Relaxed structures: Pm-3m LuMg(110) on Pnma NaMgF3(010)

3 cells of LuMg(110) on 2 of NaMgF3(010), with [1-10] along [001]; the film is strained by +0.4% and −2.2% in the plane and +0.9% along its normal. The learned potential PET-MAD placed the film on the substrate, for up to three pairs of terminations. DFT then relaxed up to 6 Å on each side of the interface, with the rest of the substrate held and the rest of the film rigid, and the same atoms of each slab alone.

The interface (60 F, 15 Lu, 35 Mg and 20 Na atoms), relaxed in r2SCAN+rVV10:
130
Lattice="5.2688 0 0 0 10.8842 0 0 0 44.8" pbc="T T F"
F 3.044 2.548 7.169
F 4.857 5.267 7.17
F 3.044 7.99 7.169
F 4.857 10.709 7.17
Na 2.703 0.33 7.345
Na 5.2 3.05 7.341
Na 2.703 5.772 7.345
Na 5.2 8.492 7.341
F 1.023 1.641 8.713
F 1.608 4.364 8.715
F 1.023 7.083 8.713
F 1.608 9.806 8.715
Mg 0.01 0.006 9.069
Mg 2.622 2.728 9.067
Mg 0.01 5.449 9.069
Mg 2.622 8.17 9.067
F 3.666 1.087 9.447
F 4.236 3.808 9.449
F 3.666 6.529 9.447
F 4.236 9.25 9.449
F 0.498 0.169 10.979
Na 5.188 2.422 10.997
F 2.134 2.887 10.979
Na 2.712 5.144 10.994
F 0.498 5.611 10.979
Na 5.188 7.864 10.997
F 2.134 8.329 10.979
Na 2.712 10.586 10.994
F 3.683 1.101 12.502
F 4.22 3.822 12.502
F 3.683 6.543 12.502
F 4.22 9.264 12.502
Mg 0 0 12.882
Mg 2.634 2.721 12.882
Mg 0 5.442 12.882
Mg 2.634 8.163 12.882
F 1.048 1.62 13.263
F 1.586 4.341 13.263
F 1.048 7.062 13.263
F 1.586 9.783 13.263
Na 2.56 0.296 14.77
F 3.143 2.548 14.77
Na 0.074 3.017 14.77
F 4.76 5.269 14.77
Na 2.56 5.738 14.77
F 3.143 7.99 14.77
Na 0.074 8.459 14.77
F 4.76 10.711 14.77
F 1.048 1.62 16.278
F 1.586 4.341 16.278
F 1.048 7.062 16.278
F 1.586 9.783 16.278
Mg 0 0 16.659
Mg 2.634 2.721 16.659
Mg 0 5.442 16.659
Mg 2.634 8.163 16.659
F 3.683 1.101 17.039
F 4.22 3.822 17.039
F 3.683 6.543 17.039
F 4.22 9.264 17.039
F 0.509 0.173 18.547
Na 5.195 2.425 18.547
F 2.125 2.894 18.547
Na 2.708 5.146 18.547
F 0.509 5.615 18.547
Na 5.195 7.867 18.547
F 2.125 8.336 18.547
Na 2.708 10.588 18.547
F 4.222 9.263 20.047
F 3.677 1.106 20.064
F 4.224 3.831 20.085
F 3.686 6.547 20.074
Mg 5.264 10.883 20.434
Mg 2.639 2.732 20.456
Mg 5.259 5.456 20.474
Mg 2.649 8.167 20.458
F 1.052 1.622 20.793
F 1.571 4.342 20.831
F 1.069 7.054 20.824
F 1.58 9.778 20.787
Na 2.563 0.306 22.229
Na 0.087 3.065 22.276
Na 0.106 8.425 22.305
F 4.702 10.692 22.317
F 3.204 2.554 22.367
F 4.703 5.312 22.422
Na 2.519 5.745 22.352
F 3.2 8.022 22.381
F 1.12 1.561 23.592
F 1.514 9.74 23.621
F 1.471 4.248 23.73
F 1.165 6.997 23.748
Mg 0.106 0.059 24.139
Mg 2.533 2.698 24.243
Mg 0.063 5.482 24.347
Mg 2.572 8.277 24.271
F 3.756 1.098 24.756
F 4.054 3.846 24.82
F 3.833 6.819 24.834
F 4.129 9.531 24.827
Lu 3.739 10.788 26.706
Lu 4.002 3.619 26.99
Lu 3.948 7.109 26.997
Mg 1.243 1.723 27.259
Mg 1.271 5.365 27.275
Mg 1.289 8.975 27.264
Mg 3.945 1.683 29.601
Mg 3.942 9.034 29.61
Mg 3.967 5.357 29.722
Lu 1.31 3.534 29.864
Lu 1.319 7.178 29.869
Lu 1.321 10.801 29.867
Mg 1.311 1.73 32.416
Lu 3.945 3.544 32.416
Mg 1.311 5.358 32.416
Lu 3.945 7.172 32.416
Mg 1.311 8.986 32.416
Lu 3.945 10.8 32.416
Mg 3.943 1.729 34.957
Mg 3.943 5.357 34.957
Mg 3.943 8.985 34.957
Lu 1.306 3.543 35.105
Lu 1.306 7.171 35.105
Lu 1.306 10.799 35.105
Lu 3.935 3.545 37.492
Lu 3.935 7.173 37.492
Lu 3.935 10.801 37.492
Mg 1.297 1.73 37.751
Mg 1.297 5.358 37.751
Mg 1.297 8.986 37.751

The strained slab of Pm-3m LuMg(110) alone (15 Lu and 15 Mg atoms), relaxed in r2SCAN+rVV10:
30
Lattice="5.2688 0 0 0 10.8842 0 0 0 24" pbc="T T F"
Mg 1.316 1.753 6.485
Mg 1.316 5.381 6.485
Mg 1.316 9.009 6.485
Lu 3.95 3.567 6.903
Lu 3.95 7.195 6.903
Lu 3.95 10.823 6.903
Lu 1.317 3.567 9.219
Lu 1.317 7.195 9.219
Lu 1.317 10.823 9.219
Mg 3.952 1.753 9.459
Mg 3.952 5.381 9.459
Mg 3.952 9.009 9.459
Mg 1.322 1.753 12.001
Lu 3.957 3.567 12.001
Mg 1.322 5.381 12.001
Lu 3.957 7.195 12.001
Mg 1.322 9.009 12.001
Lu 3.957 10.823 12.001
Mg 3.955 1.752 14.541
Mg 3.955 5.38 14.541
Mg 3.955 9.008 14.541
Lu 1.318 3.566 14.689
Lu 1.318 7.194 14.689
Lu 1.318 10.822 14.689
Lu 3.946 3.568 17.077
Lu 3.946 7.196 17.077
Lu 3.946 10.824 17.077
Mg 1.309 1.753 17.335
Mg 1.309 5.381 17.335
Mg 1.309 9.009 17.335

The interface (60 F, 15 Lu, 35 Mg and 20 Na atoms), relaxed in r2SCAN+rVV10:
130
Lattice="5.2688 0 0 0 10.8842 0 0 0 44.8" pbc="T T F"
F 4.151 3.922 7.14
F 4.151 9.364 7.14
F 3.749 1.197 7.151
F 3.749 6.639 7.151
Mg 5.191 0.027 7.607
Mg 2.713 2.751 7.608
Mg 5.191 5.469 7.607
Mg 2.713 8.193 7.608
F 1.153 1.542 7.841
F 1.48 4.262 7.839
F 1.153 6.985 7.841
F 1.48 9.704 7.839
Na 2.526 0.273 9.401
Na 0.113 2.989 9.4
Na 2.526 5.715 9.401
Na 0.113 8.431 9.4
F 3.151 2.574 9.484
F 4.751 5.287 9.484
F 3.151 8.016 9.484
F 4.751 10.729 9.484
F 1.056 1.612 10.965
F 1.578 4.332 10.965
F 1.056 7.054 10.965
F 1.578 9.774 10.965
Mg 2.636 2.719 11.38
Mg 5.268 5.439 11.38
Mg 2.636 8.161 11.38
Mg 5.268 10.881 11.38
F 3.689 1.108 11.766
F 4.214 3.83 11.772
F 3.689 6.55 11.766
F 4.214 9.273 11.772
F 0.509 0.173 13.275
Na 5.195 2.425 13.275
F 2.125 2.894 13.275
Na 2.708 5.146 13.275
F 0.509 5.615 13.275
Na 5.195 7.867 13.275
F 2.125 8.336 13.275
Na 2.708 10.588 13.275
F 3.683 1.101 14.783
F 4.22 3.822 14.783
F 3.683 6.543 14.783
F 4.22 9.264 14.783
Mg 0 0 15.163
Mg 2.634 2.721 15.163
Mg 0 5.442 15.163
Mg 2.634 8.163 15.163
F 1.048 1.62 15.544
F 1.586 4.341 15.544
F 1.048 7.062 15.544
F 1.586 9.783 15.544
Na 2.56 0.296 17.052
F 3.143 2.548 17.052
Na 0.074 3.017 17.052
F 4.76 5.269 17.052
Na 2.56 5.738 17.052
F 3.143 7.99 17.052
Na 0.074 8.459 17.052
F 4.76 10.711 17.052
F 1.048 1.62 18.559
F 1.586 4.341 18.559
F 1.048 7.062 18.559
F 1.586 9.783 18.559
Mg 0 0 18.94
Mg 2.634 2.721 18.94
Mg 0 5.442 18.94
Mg 2.634 8.163 18.94
F 3.683 1.101 19.32
F 4.22 3.822 19.32
F 3.683 6.543 19.32
F 4.22 9.264 19.32
F 0.53 0.201 20.811
Na 5.214 2.448 20.832
Na 2.692 5.166 20.839
Na 5.22 7.853 20.797
F 2.144 8.271 20.828
Na 2.71 10.576 20.805
F 2.157 2.931 20.87
F 0.464 5.589 20.883
F 4.237 9.268 22.23
F 3.7 1.109 22.284
F 4.245 3.796 22.429
F 3.665 6.533 22.42
Mg 5.265 0.008 22.696
Mg 2.702 8.186 22.721
Mg 2.686 2.703 22.801
Mg 5.218 5.437 22.823
F 1.583 9.747 22.969
F 1.118 1.588 23.099
F 1.078 7.046 23.131
F 1.557 4.312 23.206
Na 2.588 0.16 24.383
Na 0.192 3.013 24.528
Na 0.321 8.584 24.535
F 4.766 10.658 24.534
Na 2.328 5.904 24.571
F 3.275 8.291 24.684
F 3.365 2.253 24.753
F 4.449 5.216 24.758
Lu 3.71 1.74 26.906
Lu 3.601 8.817 26.858
Lu 4.037 5.25 26.962
Mg 1.135 10.73 27.366
Mg 1.233 3.516 27.479
Mg 1.16 7.065 27.464
Mg 3.701 3.476 29.722
Mg 3.697 7.097 29.701
Mg 3.688 10.719 29.653
Lu 1.066 1.652 29.977
Lu 1.068 8.92 29.986
Lu 1.04 5.289 30.059
Lu 3.72 1.657 32.543
Mg 1.085 3.471 32.543
Lu 3.72 5.285 32.543
Mg 1.085 7.099 32.543
Lu 3.72 8.913 32.543
Mg 1.085 10.727 32.543
Mg 3.718 3.47 35.084
Mg 3.718 7.098 35.084
Mg 3.718 10.726 35.084
Lu 1.081 1.656 35.232
Lu 1.081 5.284 35.232
Lu 1.081 8.912 35.232
Lu 3.709 1.658 37.619
Lu 3.709 5.286 37.619
Lu 3.709 8.914 37.619
Mg 1.072 3.471 37.878
Mg 1.072 7.099 37.878
Mg 1.072 10.727 37.878
